Relaxed crystal structures

Li2O2 (P-6m2), relaxed in HSE06:
{"group": "P-6m2", "cell": {"a": 3.101, "c": 3.94}, "sites": [["Li", "1a", 0, 0, 0], ["Li", "1f", "2/3", "1/3", 0.5], ["O", "2h", "1/3", "2/3", 0.3104]]}

Li2O2 (Pmmn), relaxed in r2SCAN:
{"group": "Pmmn", "origin": 2, "cell": {"a": 3.076, "b": 3.956, "c": 5.306}, "sites": [["Li", "2b", 0.25, 0.75, 0.9351], ["Li", "2a", 0.25, 0.25, 0.5966], ["O", "4e", 0.25, 0.0586, 0.2491]]}

Li2O2 (R-3), relaxed in r2SCAN:
{"group": "R-3", "cell": {"a": 11.782, "c": 3.235}, "sites": [["Li", "18f", 0.4447, 0.1125, 0.1341], ["O", "18f", 0.4325, 0.9411, 0.9821]]}

Li2O2 (C2/c), relaxed in r2SCAN:
{"group": "C2/c", "cell": {"a": 5.319, "b": 5.24, "c": 4.969, "beta": 97.94}, "sites": [["Li", "4e", 0, 0.4009, 0.25], ["Li", "4e", 0, 0.9057, 0.25], ["O", "8f", 0.2641, 0.3407, 0.8856]]}
